Relaxed structures: Pbam Pb3O4(100) on Fm-3m AgBr(110)

2 cells of Pb3O4(100) on 3 of AgBr(110), with [001] along [1-1-2]; the film is strained by +2.2% and +0.6% in the plane and −0.7% along its normal. The learned potential PET-MAD placed the film on the substrate, for up to three pairs of terminations. DFT then relaxed up to 6 Å on each side of the interface, with the rest of the substrate held and the rest of the film rigid, and the same atoms of each slab alone.

The interface (33 Ag, 33 Br, 56 O and 42 Pb atoms), relaxed in r2SCAN+rVV10:
164
Lattice="4.0586 5.7397 0 -8.1172 5.7397 0 0 0 60.48" pbc="T T F"
Br -4.049 2.888 7.797
Br 0.009 2.888 7.797
Br -4.049 8.628 7.797
Ag -0.005 0.017 8.194
Ag -4.063 5.756 8.194
Ag -0.005 5.756 8.194
Ag -2.018 2.885 9.738
Ag 2.041 2.885 9.738
Ag -2.018 8.625 9.738
Br -6.092 5.756 10.042
Br -2.033 5.756 10.042
Br 2.025 5.756 10.042
Br -4.054 2.881 11.947
Br 0.005 2.881 11.947
Br -4.054 8.621 11.947
Ag -0.004 0.01 12.065
Ag -4.063 5.75 12.065
Ag -0.004 5.75 12.065
Ag -2.029 2.87 14.028
Ag 2.029 2.87 14.028
Br -6.088 5.74 14.028
Br -2.029 5.74 14.028
Br 2.029 5.74 14.028
Ag -2.029 8.61 14.028
Ag 0 0 16.057
Br -4.059 2.87 16.057
Br 0 2.87 16.057
Ag -4.059 5.74 16.057
Ag 0 5.74 16.057
Br -4.059 8.61 16.057
Ag -2.029 2.87 18.086
Ag 2.029 2.87 18.086
Br -6.088 5.74 18.086
Br -2.029 5.74 18.086
Br 2.029 5.74 18.086
Ag -2.029 8.61 18.086
Ag 0 0 20.116
Br -4.059 2.87 20.116
Br 0 2.87 20.116
Ag -4.059 5.74 20.116
Ag 0 5.74 20.116
Br -4.059 8.61 20.116
Ag -2.029 2.87 22.145
Ag 2.029 2.87 22.145
Br -6.088 5.74 22.145
Br -2.029 5.74 22.145
Br 2.029 5.74 22.145
Ag -2.029 8.61 22.145
Br 0.005 2.877 24.09
Ag -0.052 5.738 24.088
Ag -8.049 5.764 24.102
Br -4.077 8.525 24.245
Br -4.064 2.95 24.251
Ag -4.098 5.729 24.309
Br 2.04 5.741 26.015
Ag -2.073 2.938 26.225
Br -1.881 5.851 26.26
Ag -5.915 8.539 26.302
Br -6.316 5.642 26.359
Ag -2.108 8.621 26.388
Br 0.058 2.996 27.905
Ag -4.053 5.668 28.047
Ag 0.362 5.782 28.164
Ag 3.49 5.982 28.199
Br -4.113 3.057 28.385
Br -4.004 8.238 28.557
O 3.645 5.978 30.421
O 0.363 6.118 30.401
O -1.66 3.325 30.564
O 1.686 3.118 30.663
Pb -3.398 4.548 31.388
Pb 2.094 7.096 31.431
Pb -1.412 7.398 31.353
Pb 0.095 4.201 31.499
Pb -6.595 6.78 31.459
Pb -4.525 9.653 31.506
O 0.454 8.211 32.39
O -1.454 5.358 32.496
O -0.155 2.146 32.572
O 1.881 5.181 32.58
O -4.226 5.112 33.705
O -2.208 7.985 33.693
O -5.501 8.158 33.786
O -3.472 11.037 33.834
Pb -0.41 6.718 34.719
Pb -2.437 3.851 34.762
Pb -3.941 7.059 34.789
Pb -1.906 9.927 34.794
Pb 0.642 1.664 34.867
Pb 2.675 4.534 34.882
O -2.368 5.955 35.788
O -0.339 8.825 35.788
O -5.675 6.13 35.896
O -3.646 9 35.896
O -1.614 3.252 37.069
O 0.415 6.122 37.069
O 1.689 3.084 37.183
O 3.718 5.954 37.183
Pb -3.425 4.533 38.121
Pb -1.395 7.403 38.121
Pb 0.12 4.186 38.173
Pb -6.483 6.708 38.23
Pb 2.149 7.056 38.173
Pb -4.454 9.578 38.23
O -1.448 5.286 39.168
O 0.582 8.156 39.168
O -0.171 2.246 39.277
O 1.858 5.116 39.277
O -4.23 5.119 40.45
O -2.201 7.989 40.45
O -5.504 8.159 40.558
O -3.475 11.029 40.558
Pb -2.423 3.84 41.496
Pb -0.394 6.71 41.496
Pb 0.636 1.668 41.603
Pb 2.665 4.538 41.603
Pb -3.937 7.057 41.555
Pb -1.908 9.927 41.555
O -2.368 5.955 42.546
O -0.339 8.825 42.546
O -5.675 6.13 42.654
O -3.646 9 42.654
O -1.614 3.252 43.827
O 0.415 6.122 43.827
O 1.689 3.084 43.941
O 3.718 5.954 43.941
Pb 0.12 4.186 44.931
Pb -3.425 4.533 44.878
Pb 2.149 7.056 44.931
Pb -1.395 7.403 44.878
Pb -6.483 6.708 44.987
Pb -4.454 9.578 44.987
O -1.448 5.286 45.926
O 0.582 8.156 45.926
O -0.171 2.246 46.035
O 1.858 5.116 46.035
O -4.23 5.119 47.208
O -2.201 7.989 47.208
O -5.504 8.159 47.315
O -3.475 11.029 47.315
Pb 0.629 1.672 48.333
Pb -2.413 3.831 48.28
Pb 2.659 4.542 48.333
Pb -0.383 6.701 48.28
Pb -3.93 7.055 48.306
Pb -1.9 9.925 48.306
O -2.373 5.954 49.306
O -0.343 8.824 49.306
O -5.677 6.135 49.41
O -3.647 9.005 49.41
O -1.615 3.255 50.577
O 0.415 6.125 50.577
O 1.771 3.018 50.66
O 3.8 5.888 50.66
Pb -6.461 6.686 51.648
Pb -4.431 9.556 51.648
Pb 0.187 4.133 51.745
Pb -3.265 4.422 51.676
Pb 2.217 7.003 51.745
Pb -1.236 7.292 51.676
O -1.389 5.249 52.621
O 0.641 8.118 52.621
O -0.068 2.161 52.65
O 1.962 5.031 52.65

The strained slab of Pbam Pb3O4(100) alone (56 O and 42 Pb atoms), relaxed in r2SCAN+rVV10:
98
Lattice="4.0586 5.7397 0 -8.1172 5.7397 0 0 0 35.84" pbc="T T F"
O -1.704 3.331 6.827
O 0.325 6.201 6.827
O 1.627 3.127 6.857
O 3.656 5.997 6.858
Pb 0.063 4.234 7.748
Pb 2.092 7.104 7.748
Pb -3.42 4.544 7.798
Pb -6.64 6.821 7.813
Pb -1.39 7.414 7.799
Pb -4.611 9.691 7.813
O -1.523 5.355 8.811
O 0.507 8.226 8.811
O -0.163 2.24 8.913
O 1.867 5.11 8.913
O -4.217 5.108 10.07
O -2.188 7.978 10.071
O -5.494 8.16 10.172
O -3.465 11.03 10.172
Pb -2.421 3.841 11.129
Pb -0.392 6.711 11.129
Pb 0.645 1.665 11.216
Pb 2.675 4.535 11.216
Pb -3.934 7.058 11.162
Pb -1.905 9.928 11.162
O -2.361 5.953 12.155
O -0.331 8.823 12.155
O -5.668 6.128 12.263
O -3.638 8.998 12.263
O -1.606 3.249 13.436
O 0.423 6.119 13.436
O 1.696 3.082 13.55
O 3.726 5.951 13.55
Pb 0.127 4.184 14.54
Pb -3.417 4.531 14.488
Pb 2.157 7.053 14.54
Pb -1.388 7.401 14.488
Pb -6.476 6.705 14.596
Pb -4.446 9.575 14.596
O -1.44 5.283 15.535
O 0.589 8.153 15.535
O -0.163 2.244 15.644
O 1.866 5.113 15.644
O -4.223 5.116 16.817
O -2.193 7.986 16.817
O -5.497 8.157 16.924
O -3.468 11.027 16.924
Pb -2.416 3.837 17.863
Pb -0.386 6.707 17.863
Pb -3.93 7.054 17.922
Pb -1.901 9.924 17.922
Pb 0.643 1.665 17.97
Pb 2.672 4.535 17.97
O -2.361 5.953 18.913
O -0.331 8.823 18.913
O -5.668 6.128 19.02
O -3.638 8.998 19.02
O -1.606 3.249 20.194
O 0.423 6.119 20.194
O 1.696 3.082 20.308
O 3.726 5.951 20.308
Pb -3.417 4.531 21.245
Pb -1.388 7.401 21.245
Pb 0.127 4.184 21.298
Pb 2.157 7.053 21.298
Pb -6.476 6.705 21.354
Pb -4.446 9.575 21.354
O -1.44 5.283 22.293
O 0.589 8.153 22.293
O -0.163 2.244 22.401
O 1.866 5.113 22.401
O -4.223 5.116 23.575
O -2.193 7.986 23.575
O -5.497 8.157 23.682
O -3.468 11.027 23.682
Pb -2.405 3.829 24.647
Pb -0.376 6.699 24.647
Pb 0.637 1.669 24.7
Pb 2.666 4.539 24.7
Pb -3.922 7.053 24.673
Pb -1.893 9.923 24.673
O -2.365 5.952 25.673
O -0.336 8.822 25.673
O -5.669 6.133 25.777
O -3.64 9.002 25.777
O -1.607 3.252 26.943
O 0.422 6.122 26.943
O 1.778 3.016 27.027
O 3.808 5.886 27.027
Pb -3.258 4.419 28.043
Pb -6.453 6.683 28.015
Pb -1.229 7.289 28.043
Pb -4.424 9.553 28.015
Pb 0.195 4.131 28.112
Pb 2.224 7.001 28.112
O -0.06 2.159 29.017
O 1.969 5.028 29.017
O -1.381 5.246 28.988
O 0.648 8.116 28.988
